Relaxed structures from a DFT study of these cases:
- tricarbonyl(2,3-dimethylbutadiene)ruthenium adsorbed on a full inhibitor layer of trimethoxy(propyl)silane (bound by Si(nPr)(OMe)3 + H* → SiC5H13O2* + CH4O; 2.8 per nm²) on amorphous SiO2 with 4.1 OH per nm²
- the reaction [C5H13O2Si]* + Ru(dmbd)(CO)3 → [C5H13O2Si]Ru(dmbd)(CO)2* + CO (Ru(dmbd)(CO)3 = tricarbonyl(2,3-dimethylbutadiene)ruthenium) at a full inhibitor layer of trimethoxy(propyl)silane (bound by Si(nPr)(OMe)3 + H* → SiC5H13O2* + CH4O; 2.8 per nm²) on amorphous SiO2 with 4.1 OH per nm²
- the reaction Ru(dmbd)(CO)3 → Ru(dmbd)(CO)2* + CO (Ru(dmbd)(CO)3 = tricarbonyl(2,3-dimethylbutadiene)ruthenium) at a full inhibitor layer of trimethoxy(propyl)silane (bound by Si(nPr)(OMe)3 + H* → SiC5H13O2* + CH4O; 2.8 per nm²) on amorphous SiO2 with 4.1 OH per nm²
- the reaction O-H* + Ru(dmbd)(CO)3 → O-Ru(CO)3(dmbd·H)* (Ru(dmbd)(CO)3 = tricarbonyl(2,3-dimethylbutadiene)ruthenium) at a full inhibitor layer of trimethoxy(propyl)silane (bound by Si(nPr)(OMe)3 + H* → SiC5H13O2* + CH4O; 2.8 per nm²) on amorphous SiO2 with 4.1 OH per nm²
- tricarbonyl(2,3-dimethylbutadiene)ruthenium adsorbed on a full inhibitor layer of trimethoxy(propyl)silane (bound by Si(nPr)(OMe)3 + H* → SiC5H13O2* + CH4O; 2.8 per nm²), less one molecule per cell, on amorphous SiO2 with 4.1 OH per nm²
- the reaction [C5H13O2Si]* + Ru(dmbd)(CO)3 → [C5H13O2Si]Ru(dmbd)(CO)2* + CO (Ru(dmbd)(CO)3 = tricarbonyl(2,3-dimethylbutadiene)ruthenium) at a full inhibitor layer of trimethoxy(propyl)silane (bound by Si(nPr)(OMe)3 + H* → SiC5H13O2* + CH4O; 2.8 per nm²), less one molecule per cell, on amorphous SiO2 with 4.1 OH per nm²
- the reaction O-H* + Ru(dmbd)(CO)3 → O-Ru(CO)3(dmbd·H)* (Ru(dmbd)(CO)3 = tricarbonyl(2,3-dimethylbutadiene)ruthenium) at a full inhibitor layer of trimethoxy(propyl)silane (bound by Si(nPr)(OMe)3 + H* → SiC5H13O2* + CH4O; 2.8 per nm²), less one molecule per cell, on amorphous SiO2 with 4.1 OH per nm²
- the reaction Ru(dmbd)(CO)3 → Ru(dmbd)(CO)2* + CO (Ru(dmbd)(CO)3 = tricarbonyl(2,3-dimethylbutadiene)ruthenium) at a full inhibitor layer of trimethoxy(propyl)silane (bound by Si(nPr)(OMe)3 + H* → SiC5H13O2* + CH4O; 2.8 per nm²), less one molecule per cell, on amorphous SiO2 with 4.1 OH per nm²

They can include metastable forms and reference structures, such as a clean host or a free molecule. Learned potentials proposed many of the starting structures, and made any amorphous part.

A slab (C29H70O71RuSi33), relaxed in r2SCAN+rVV10 with the first 34 atoms held:
204
Lattice="12.0481 0 0 -0.1842 12.0409 0 0 0 32.5" pbc="T T F"
H 6.495 8.504 6
H 1.397 2.37 6.221
H 5.891 4.253 6.189
H 11.44 11.547 6.236
O 0.269 11.591 6.618
O 0.771 2.226 6.933
O 8.161 3.645 7.092
H 10.633 4.226 7.212
Si 6.606 3.958 7.436
Si 6.571 8.685 7.449
Si 0.771 0.764 7.654
O 7.192 10.182 7.744
H 2.94 4.14 7.884
Si 9.444 3.98 8.027
O 5.941 2.668 8.148
O 7.549 7.546 8.092
O 5.076 8.57 8.086
O 2.237 0.405 8.21
O 6.488 5.182 8.481
O 9.145 0.083 8.704
O 11.695 0.874 8.784
O 9.067 5.368 8.81
O 3.884 10.753 8.875
O 9.703 2.679 8.951
Si 7.654 6.183 8.968
Si 7.948 10.878 9.001
Si 3.326 0.06 9.347
Si 10.2 1.178 9.301
Si 4.285 9.267 9.312
O 8.806 9.659 9.647
O 2.968 8.441 9.835
O 6.863 11.426 10.101
O 5.329 9.28 10.562
O 2.308 11.819 10.685
Si 3.014 4.301 9.328
O 3.034 5.896 9.466
O 4.47 1.16 9.659
Si 5.359 2.512 9.659
O 4.373 3.737 9.993
O 1.79 3.613 10.142
O 7.298 6.473 10.511
Si 2.858 7.024 10.577
O 6.535 2.616 10.774
O 10.355 1.107 10.905
Si 9.19 9.474 11.218
O 1.412 6.779 11.278
O 10.662 10.039 11.496
O 11.736 3.292 11.574
O 4.129 7.044 11.599
O 9.036 3.173 11.735
Si 1.304 3.328 11.662
O 9.016 7.959 11.73
Si 7.108 11.482 11.717
Si 10.45 2.376 11.923
Si 4.987 8.402 11.922
Si 7.604 2.443 11.977
Si 7.677 7.066 11.958
Si 1.985 0.304 12.118
O 7.939 0.865 12.063
O 8.163 10.344 12.101
O 1.969 1.936 12.202
O 0.302 11.842 12.35
O 6.416 7.947 12.526
O 1.749 4.575 12.638
Si 1.201 6.113 12.747
Si 11.387 10.643 12.807
O 5.888 11.283 12.77
O 4.012 9.274 12.875
O 7.994 5.893 12.996
O 2.728 11.632 13.24
O 0.205 9.38 13.339
O 10.717 1.847 13.417
O 11.754 6.074 13.372
O 7.06 2.825 13.452
O 1.946 7.208 13.709
Si 3.341 10.302 13.932
O 10.339 11.3 13.873
Si 1.123 8.495 14.332
H 5.382 4.836 14.428
Si 5.903 11.351 14.414
Si 10.244 0.748 14.501
H 4.432 3.335 14.525
O 9.281 4.172 14.484
Si 8.577 5.639 14.489
Si 7.325 1.971 14.826
H 3.637 4.898 14.781
O 9.718 6.768 14.822
O 6.162 0.839 14.878
O 8.706 1.109 14.863
C 4.56 4.338 14.944
Si 11.298 6.489 14.898
H 4.395 7.641 14.89
O 2.267 9.504 14.852
O 4.478 10.799 14.949
H 1.225 2.277 14.951
H 10.042 4.059 15.063
O 7.027 10.414 15.097
H 2.676 1.317 15.345
O 0.095 7.807 15.381
H 9.772 9.338 15.368
O 7.409 5.706 15.585
C 1.971 2.064 15.724
H 7 6.588 15.743
O 11.084 0.931 15.856
H 2.519 2.98 15.944
O 11.642 5.263 15.91
C 4.745 7.69 15.923
O 6.139 7.992 15.943
O 7.11 2.896 16.114
O 4.802 4.293 16.347
H 4.597 6.714 16.389
Si 6.885 9.392 16.382
C 9.596 9.479 16.433
H 4.166 8.443 16.46
H 9.609 10.549 16.653
O 0.368 11.069 16.679
O 8.358 8.892 16.819
O 1.358 1.622 16.927
H 9.714 2.764 16.859
Si 0.117 0.573 17.024
H 10.389 8.986 16.991
Si 5.924 3.403 17.134
H 4.784 1.234 17.221
H 9.06 4.387 17.196
H 2.231 6.842 17.208
H 1.006 9.254 17.37
H 2.251 10.522 17.369
C 9.606 3.54 17.617
Si 11.653 5.245 17.565
H 4.918 10.233 17.602
C 1.194 10.312 17.556
H 8.991 0.273 17.774
H 1.89 4.448 17.787
C 5.991 10.158 17.812
H 6.124 6.266 17.9
O 10.805 6.602 17.906
H 6.331 11.193 17.932
C 5.163 1.937 17.973
O 10.891 3.918 18.11
H 7.83 5.893 18.174
C 1.297 5.222 18.288
C 2.036 6.562 18.25
H 3.235 2.798 18.404
H 9.019 3.139 18.44
O 6.534 4.282 18.356
H 5.964 1.402 18.504
C 6.811 5.664 18.494
H 3.991 5.726 18.646
H 0.971 10.524 18.607
H 1.393 7.351 18.655
C 11.57 0.723 18.771
C 9.088 0.147 18.857
H 11.258 1.758 18.941
H 10.524 10.771 18.896
H 3.097 0.371 19.001
C 4.046 2.314 18.953
C 3.341 6.515 19.031
H 3.879 7.464 18.976
H 5.907 8.334 18.972
H 9.527 7.707 19.051
C 6.227 9.372 19.11
C 10.309 6.959 19.188
H 8.176 11.441 19.178
H 8.815 1.101 19.317
H 1.199 4.882 19.327
H 7.3 9.319 19.316
C 10.315 11.782 19.263
H 0.437 0.61 19.367
H 6.696 5.926 19.548
C 3.484 1.114 19.703
H 4.419 3.055 19.668
H 9.878 6.094 19.703
H 11.104 7.382 19.811
H 7.744 3.597 20.123
H 3.153 6.298 20.085
H 4.423 10.007 20.136
H 4.254 0.629 20.308
C 5.502 9.969 20.308
H 2.668 1.408 20.369
H 10.356 11.718 20.355
H 5.838 10.993 20.491
H 9.428 3.929 20.746
C 8.408 3.643 20.979
H 6.441 1.871 21.062
H 5.681 9.387 21.214
H 7.633 0.688 21.594
O 4.828 4.767 21.839
O 8.496 7.567 21.783
C 7.13 1.62 21.871
C 8.148 2.709 22.039
C 5.916 4.782 22.2
C 8.211 6.52 22.155
H 10.418 4.227 22.429
H 6.55 1.43 22.773
Ru 7.744 4.768 22.757
C 8.866 2.919 23.253
C 9.763 4.043 23.272
H 10.198 4.295 24.233
H 9.331 1.186 24.399
C 8.674 2.06 24.466
H 7.653 1.699 24.575
C 7.317 5.204 24.567
H 8.947 2.605 25.369
O 7.103 5.447 25.667

A slab (C29H70O71RuSi33), relaxed in r2SCAN+rVV10 with the first 34 atoms held:
204
Lattice="12.0481 0 0 -0.1842 12.0409 0 0 0 32.5" pbc="T T F"
H 6.495 8.504 6
H 1.397 2.37 6.221
H 5.891 4.253 6.189
H 11.44 11.547 6.236
O 0.269 11.591 6.618
O 0.771 2.226 6.933
O 8.161 3.645 7.092
H 10.633 4.226 7.212
Si 6.606 3.958 7.436
Si 6.571 8.685 7.449
Si 0.771 0.764 7.654
O 7.192 10.182 7.744
H 2.94 4.14 7.884
Si 9.444 3.98 8.027
O 5.941 2.668 8.148
O 7.549 7.546 8.092
O 5.076 8.57 8.086
O 2.237 0.405 8.21
O 6.488 5.182 8.481
O 9.145 0.083 8.704
O 11.695 0.874 8.784
O 9.067 5.368 8.81
O 3.884 10.753 8.875
O 9.703 2.679 8.951
Si 7.654 6.183 8.968
Si 7.948 10.878 9.001
Si 3.326 0.06 9.347
Si 10.2 1.178 9.301
Si 4.285 9.267 9.312
O 8.806 9.659 9.647
O 2.968 8.441 9.835
O 6.863 11.426 10.101
O 5.329 9.28 10.562
O 2.308 11.819 10.685
Si 3.014 4.301 9.327
O 3.037 5.896 9.462
O 4.47 1.16 9.659
Si 5.358 2.512 9.658
O 4.372 3.736 9.993
O 1.788 3.614 10.139
O 7.301 6.469 10.512
Si 2.858 7.022 10.574
O 6.535 2.618 10.77
O 10.353 1.109 10.905
Si 9.187 9.475 11.221
O 1.41 6.776 11.27
O 10.655 10.046 11.505
O 11.734 3.294 11.57
O 4.128 7.042 11.597
O 9.033 3.178 11.733
Si 1.302 3.328 11.659
O 9.014 7.959 11.733
Si 7.106 11.484 11.717
Si 10.446 2.381 11.92
Si 4.987 8.399 11.92
Si 7.601 2.447 11.975
Si 7.678 7.062 11.962
Si 1.983 0.303 12.118
O 7.937 0.868 12.063
O 8.158 10.344 12.102
O 1.966 1.936 12.198
O 0.3 11.842 12.354
O 6.414 7.942 12.527
O 1.747 4.575 12.635
Si 1.198 6.113 12.739
Si 11.378 10.651 12.817
O 5.884 11.286 12.768
O 4.012 9.274 12.87
O 7.993 5.89 13.003
O 2.728 11.634 13.239
O 10.708 1.859 13.417
O 7.051 2.834 13.446
O 11.751 6.075 13.363
O 0.188 9.384 13.354
O 1.942 7.21 13.699
Si 3.341 10.301 13.928
O 10.334 11.317 13.881
Si 1.119 8.492 14.329
H 5.401 4.848 14.432
Si 5.899 11.359 14.412
Si 10.228 0.766 14.504
H 4.423 3.364 14.517
O 9.26 4.165 14.523
Si 8.571 5.64 14.5
Si 7.307 1.983 14.824
H 3.654 4.942 14.76
O 9.718 6.768 14.817
O 2.267 9.498 14.842
O 6.145 0.85 14.869
O 8.688 1.121 14.862
H 1.136 2.381 14.908
C 4.563 4.365 14.938
Si 11.297 6.482 14.891
H 4.439 7.683 14.873
O 4.479 10.795 14.947
H 10.043 4.06 15.074
O 7.033 10.436 15.099
H 2.625 1.463 15.261
O 0.1 7.794 15.383
H 9.771 9.32 15.354
O 7.405 5.725 15.596
C 1.908 2.188 15.66
H 7.01 6.612 15.758
O 11.058 0.963 15.863
H 2.434 3.12 15.869
O 11.631 5.243 15.89
C 4.772 7.714 15.911
O 6.165 8.018 15.962
O 7.077 2.906 16.109
O 4.785 4.317 16.344
H 4.622 6.73 16.356
Si 6.902 9.424 16.393
C 9.622 9.484 16.419
H 4.182 8.455 16.453
H 9.67 10.556 16.62
O 0.436 11.151 16.623
O 8.377 8.94 16.841
O 1.341 1.725 16.877
Si 0.135 0.636 16.995
H 2.292 6.597 17.012
H 10.413 8.978 16.969
Si 5.896 3.413 17.134
H 4.731 1.253 17.206
H 9.476 2.623 17.234
H 9.007 4.333 17.231
H 2.369 10.662 17.212
H 1.151 9.375 17.348
Si 11.606 5.218 17.546
C 1.329 10.444 17.473
H 4.936 10.3 17.595
H 9.057 0.146 17.796
C 9.51 3.552 17.804
C 6.005 10.201 17.816
H 1.784 4.334 17.91
H 6.109 6.268 17.926
O 10.733 6.564 17.861
H 6.37 11.228 17.935
C 5.118 1.948 17.961
O 10.869 3.88 18.087
C 2.059 6.482 18.078
H 7.811 5.881 18.185
C 1.241 5.207 18.287
H 1.458 7.355 18.35
H 3.189 2.798 18.394
O 6.509 4.277 18.363
H 5.915 1.407 18.491
C 6.795 5.654 18.51
H 1.173 10.703 18.526
H 3.984 5.64 18.578
H 8.968 3.418 18.741
C 11.625 0.749 18.755
H 3.905 7.399 18.782
C 9.177 0.041 18.878
H 11.265 1.767 18.931
C 4.009 2.332 18.945
C 3.345 6.467 18.891
H 10.687 10.753 18.906
H 3.086 0.376 19.044
H 9.444 7.699 18.96
H 5.841 8.398 19.002
C 10.241 6.974 19.129
C 6.213 9.422 19.121
H 8.314 11.299 19.221
H 0.508 0.684 19.332
H 8.859 0.984 19.33
H 7.284 9.323 19.321
C 10.43 11.757 19.266
H 1.11 5.022 19.362
H 4.385 3.086 19.644
H 6.686 5.911 19.567
C 3.464 1.144 19.725
H 9.837 6.127 19.693
H 11.032 7.445 19.719
H 3.126 6.334 19.953
H 0.861 8.877 20.155
H 4.446 10.127 20.171
H 4.244 0.685 20.338
C 5.53 10.076 20.314
H 2.646 1.439 20.386
H 5.892 11.099 20.45
H 10.487 11.706 20.358
H 0.726 10.789 20.604
H 1.097 7.245 20.92
C 1.127 8.321 21.047
H 5.73 9.528 21.238
O 9.384 9.289 21.511
C 0.967 10.938 21.648
H 4.055 7.91 21.894
C 2.136 8.828 21.938
C 10.416 9.279 22.011
H 0.812 11.955 21.993
C 2.054 10.216 22.251
C 3.164 7.912 22.529
H 2.788 6.889 22.563
H 3.885 11.224 22.635
Ru 0.121 9.245 22.77
C 3.001 10.895 23.192
H 3.468 8.202 23.533
H 2.54 11.783 23.624
C -0.016 7.597 23.728
H 3.338 10.25 24.002
O -0.061 6.596 24.283
C 11.84 10.299 24.33
O 11.669 10.957 25.252

A slab (C29H70O71RuSi33), relaxed in r2SCAN+rVV10 with the first 34 atoms held:
204
Lattice="12.0481 0 0 -0.1842 12.0409 0 0 0 32.5" pbc="T T F"
H 6.495 8.504 6
H 1.397 2.37 6.221
H 5.891 4.253 6.189
H 11.44 11.547 6.236
O 0.269 11.591 6.618
O 0.771 2.226 6.933
O 8.161 3.645 7.092
H 10.633 4.226 7.212
Si 6.606 3.958 7.436
Si 6.571 8.685 7.449
Si 0.771 0.764 7.654
O 7.192 10.182 7.744
H 2.94 4.14 7.884
Si 9.444 3.98 8.027
O 5.941 2.668 8.148
O 7.549 7.546 8.092
O 5.076 8.57 8.086
O 2.237 0.405 8.21
O 6.488 5.182 8.481
O 9.145 0.083 8.704
O 11.695 0.874 8.784
O 9.067 5.368 8.81
O 3.884 10.753 8.875
O 9.703 2.679 8.951
Si 7.654 6.183 8.968
Si 7.948 10.878 9.001
Si 3.326 0.06 9.347
Si 10.2 1.178 9.301
Si 4.285 9.267 9.312
O 8.806 9.659 9.647
O 2.968 8.441 9.835
O 6.863 11.426 10.101
O 5.329 9.28 10.562
O 2.308 11.819 10.685
Si 3.018 4.3 9.328
O 3.041 5.896 9.463
O 4.471 1.16 9.66
Si 5.362 2.511 9.662
O 4.377 3.737 9.993
O 1.795 3.615 10.145
O 7.297 6.471 10.51
Si 2.861 7.022 10.574
O 6.534 2.614 10.783
O 10.353 1.107 10.905
Si 9.184 9.47 11.218
O 1.414 6.778 11.27
O 10.657 10.035 11.486
O 11.734 3.292 11.565
O 4.129 7.044 11.598
O 9.036 3.171 11.744
Si 1.302 3.329 11.663
O 9.013 7.954 11.733
Si 7.105 11.481 11.718
Si 10.452 2.375 11.924
Si 4.987 8.401 11.924
Si 7.605 2.439 11.987
Si 7.674 7.062 11.96
Si 1.982 0.305 12.114
O 7.941 0.861 12.067
O 8.156 10.339 12.102
O 1.966 1.937 12.204
O 0.297 11.846 12.332
O 6.416 7.947 12.526
O 1.739 4.577 12.641
Si 1.192 6.116 12.738
Si 11.389 10.642 12.789
O 5.877 11.292 12.766
O 4.016 9.266 12.89
O 7.978 5.885 12.998
O 2.72 11.624 13.232
O 11.735 6.086 13.34
O 0.214 9.383 13.318
O 10.73 1.849 13.417
O 7.072 2.815 13.469
O 1.935 7.206 13.708
Si 3.333 10.299 13.933
O 10.347 11.296 13.857
Si 1.114 8.496 14.325
Si 5.892 11.35 14.41
Si 10.27 0.741 14.498
O 9.262 4.177 14.518
Si 8.549 5.64 14.497
H 4.503 3.271 14.63
H 5.251 4.879 14.552
Si 7.357 1.959 14.84
O 9.694 6.774 14.811
O 6.187 0.83 14.891
O 8.733 1.093 14.87
Si 11.274 6.492 14.865
O 2.253 9.507 14.854
H 1.686 1.806 15.008
H 3.528 4.707 14.983
O 4.462 10.815 14.951
H 10.015 4.09 15.114
C 4.521 4.266 15.086
H 4.189 7.609 15.082
O 6.996 10.382 15.076
H 9.71 9.364 15.208
O 0.07 7.808 15.357
O 7.379 5.715 15.591
H 2.798 0.613 15.731
H 6.917 6.575 15.712
O 11.136 0.902 15.838
C 2.252 1.543 15.909
O 11.585 5.273 15.884
O 6.031 7.979 15.933
H 2.972 2.336 16.111
O 7.168 2.873 16.14
C 4.637 7.706 16.072
Si 6.865 9.335 16.339
C 9.535 9.444 16.278
O 4.835 4.209 16.472
H 9.475 10.503 16.547
H 4.521 6.759 16.602
H 4.126 8.502 16.618
O 8.345 8.751 16.638
H 10.37 8.993 16.81
O 0.244 10.95 16.769
H 9.867 2.901 16.912
O 1.398 1.429 17.039
H 2.214 5.678 16.968
Si 0.073 0.482 17.07
H 4.919 1.124 17.197
Si 5.993 3.316 17.2
H 1.95 4.003 17.389
H 9.197 4.483 17.384
H 2.108 10.296 17.408
Si 11.954 5.249 17.506
H 0.77 9.129 17.552
C 9.798 3.633 17.72
C 1.723 5.028 17.703
C 1.049 10.179 17.658
H 5.146 10.518 17.683
C 6.153 10.123 17.855
C 5.277 1.798 17.984
H 7.356 6.091 17.992
H 9.497 7.212 18.037
H 9.348 0.28 18.057
O 11.102 4.02 18.148
H 6.774 10.998 18.09
O 11.503 6.668 18.177
H 5.617 6.005 18.342
H 3.345 2.637 18.441
O 6.625 4.193 18.418
H 6.082 1.254 18.495
H 9.283 3.168 18.559
C 6.597 5.6 18.604
C 11.353 0.796 18.723
H 10.367 10.171 18.733
H 0.897 10.476 18.701
H 3.185 0.17 18.843
H 11.348 1.886 18.822
C 10.238 6.917 18.785
H 5.484 8.316 18.843
C 9.956 0.206 18.969
C 4.142 2.105 18.967
C 6.16 9.153 19.048
H 3.368 5.077 19.093
C 2.294 5.288 19.103
H 7.158 8.713 19.149
H 9.88 6.034 19.32
H 2.187 6.349 19.348
C 9.827 10.8 19.442
H -0.003 0.446 19.5
H 10.361 7.734 19.498
C 3.56 0.854 19.609
H 8.828 10.374 19.569
H 9.43 0.81 19.716
H 4.5 2.786 19.746
H 6.788 5.806 19.658
H 1.642 3.389 19.926
H 4.319 0.324 20.188
C 1.622 4.451 20.186
H 2.731 1.094 20.278
H 6.899 2.517 20.282
H 8.163 4.003 20.254
H 0.573 4.732 20.31
H 4.729 10.182 20.307
C 5.756 9.814 20.358
H 10.347 10.73 20.402
H 6.403 10.67 20.577
H 2.123 4.577 21.147
C 6.931 2.013 21.239
C 8.677 4.061 21.204
H 5.822 9.116 21.195
H 9.32 4.927 21.318
H 6.165 1.258 21.379
O 4.947 5.324 21.733
H 11.185 2.373 21.788
C 8.188 1.781 21.895
C 9.118 2.863 21.867
H 8.797 11.843 21.93
C 5.797 4.682 22.159
C 10.471 2.791 22.507
C 8.459 0.489 22.605
Ru 7.219 3.566 22.781
H 10.826 3.788 22.768
H 7.523 0.01 22.893
H 10.493 2.17 23.401
H 9.072 0.612 23.496
C 8.033 4.747 24.044
C 6.266 2.597 24.127
O 8.561 5.462 24.767
O 5.701 1.983 24.912

A slab (C20H60O68Si33), relaxed in r2SCAN+rVV10 with the first 34 atoms held:
181
Lattice="12.0481 0 0 -0.1842 12.0409 0 0 0 30" pbc="T T F"
H 6.495 8.504 6
H 1.397 2.37 6.221
H 5.891 4.253 6.189
H 11.44 11.547 6.235
O 0.269 11.591 6.618
O 0.771 2.226 6.933
O 8.161 3.645 7.092
H 10.633 4.226 7.212
Si 6.606 3.958 7.436
Si 6.571 8.685 7.449
Si 0.771 0.764 7.654
O 7.192 10.182 7.744
H 2.94 4.14 7.884
Si 9.444 3.98 8.027
O 5.941 2.668 8.148
O 7.549 7.546 8.092
O 5.076 8.57 8.086
O 2.237 0.405 8.21
O 6.488 5.182 8.481
O 9.145 0.083 8.704
O 11.695 0.874 8.784
O 9.067 5.368 8.81
O 3.884 10.753 8.875
O 9.703 2.679 8.951
Si 7.654 6.183 8.968
Si 7.948 10.878 9.001
Si 3.326 0.06 9.346
Si 10.2 1.178 9.301
Si 4.285 9.267 9.312
O 8.806 9.659 9.647
O 2.968 8.441 9.835
O 6.863 11.426 10.101
O 5.329 9.28 10.562
O 2.308 11.819 10.685
Si 3.018 4.301 9.328
O 3.041 5.896 9.464
O 4.471 1.16 9.66
Si 5.362 2.511 9.662
O 4.377 3.737 9.993
O 1.794 3.617 10.146
O 7.297 6.47 10.511
Si 2.861 7.023 10.574
O 6.534 2.615 10.784
O 10.351 1.106 10.905
Si 9.182 9.468 11.219
O 1.414 6.784 11.271
O 10.655 10.035 11.487
O 11.733 3.291 11.562
O 4.128 7.044 11.599
O 9.037 3.172 11.744
Si 1.3 3.331 11.663
O 9.011 7.952 11.735
Si 7.105 11.481 11.718
Si 10.452 2.374 11.924
Si 4.987 8.402 11.924
Si 7.605 2.44 11.986
Si 7.672 7.058 11.961
Si 1.981 0.309 12.113
O 7.941 0.861 12.064
O 8.155 10.338 12.103
O 1.968 1.94 12.204
O 0.293 11.854 12.322
O 6.415 7.946 12.527
O 1.73 4.58 12.643
Si 1.186 6.12 12.736
Si 11.393 10.645 12.784
O 5.878 11.292 12.766
O 4.014 9.268 12.888
O 7.97 5.878 13
O 2.713 11.625 13.233
O 11.725 6.099 13.329
O 0.232 9.392 13.3
O 10.73 1.847 13.415
O 7.075 2.813 13.47
O 1.931 7.205 13.711
Si 3.33 10.3 13.932
O 10.358 11.294 13.864
Si 1.114 8.502 14.319
Si 5.892 11.35 14.411
Si 10.274 0.741 14.499
O 9.266 4.183 14.535
Si 8.542 5.64 14.501
H 5.276 4.831 14.567
H 4.515 3.228 14.657
Si 7.361 1.953 14.838
O 9.678 6.789 14.798
O 6.185 0.831 14.892
O 8.732 1.079 14.859
Si 11.259 6.512 14.85
O 2.253 9.509 14.857
O 4.461 10.815 14.949
H 1.745 1.722 15.028
H 3.55 4.674 14.994
C 4.541 4.228 15.104
H 4.183 7.569 15.063
O 6.994 10.381 15.08
H 9.999 4.098 15.157
H 9.69 9.372 15.232
O 0.052 7.829 15.342
O 7.377 5.714 15.599
H 6.913 6.574 15.716
H 2.808 0.523 15.811
O 11.134 0.916 15.841
O 11.568 5.301 15.879
O 6.021 7.973 15.906
C 2.282 1.472 15.95
H 3.018 2.251 16.147
O 7.187 2.866 16.139
C 4.632 7.679 16.051
Si 6.846 9.328 16.336
C 9.515 9.447 16.302
O 4.85 4.18 16.491
H 4.533 6.733 16.588
H 4.11 8.469 16.593
H 9.453 10.504 16.577
O 8.324 8.751 16.659
H 2.225 5.695 16.834
H 10.35 8.995 16.833
O 0.212 10.951 16.79
Si 0.055 0.488 17.083
O 1.399 1.411 17.061
H 9.708 2.947 17.196
Si 6.03 3.311 17.215
H 5.023 1.084 17.268
H 1.99 4.033 17.323
H 2.082 10.303 17.419
H 9.26 4.644 17.466
Si -0.055 5.289 17.485
C 1.768 5.067 17.61
H 0.749 9.133 17.574
H 5.09 10.487 17.648
C 1.025 10.185 17.675
C 6.097 10.101 17.843
C 9.789 3.786 17.892
H 9.315 0.343 18.031
C 5.338 1.801 18.035
H 7.419 6.108 18.052
H 9.552 7.203 18.135
H 6.703 10.981 18.096
O 11.161 4.068 18.164
O 11.578 6.715 18.163
H 5.67 6.011 18.31
H 3.372 2.604 18.402
O 6.678 4.201 18.41
H 6.145 1.31 18.596
C 6.635 5.599 18.617
C 11.318 0.827 18.722
H 0.879 10.484 18.719
H 11.333 1.917 18.808
H 9.289 3.515 18.823
C 10.359 6.992 18.843
H 5.417 8.283 18.799
H 10.318 10.23 18.763
H 3.265 0.153 18.908
H 3.469 5.182 18.918
C 9.906 0.267 18.953
C 4.167 2.117 18.972
C 2.394 5.383 18.974
C 6.083 9.123 19.027
H 7.081 8.688 19.149
H 2.281 6.452 19.182
C 9.744 10.863 19.441
H 11.991 0.475 19.514
H 10.068 6.156 19.487
H 10.514 7.874 19.467
H 8.74 10.442 19.518
C 3.601 0.879 19.653
H 9.383 0.884 19.69
H 4.49 2.839 19.729
H 6.775 5.79 19.683
H 1.802 3.507 19.885
C 1.78 4.576 20.112
H 4.357 0.4 20.279
H 2.744 1.125 20.285
H 0.735 4.852 20.276
C 5.642 9.77 20.333
H 4.617 10.137 20.259
H 10.209 10.803 20.429
H 6.281 10.623 20.58
H 2.318 4.735 21.049
H 5.69 9.064 21.165
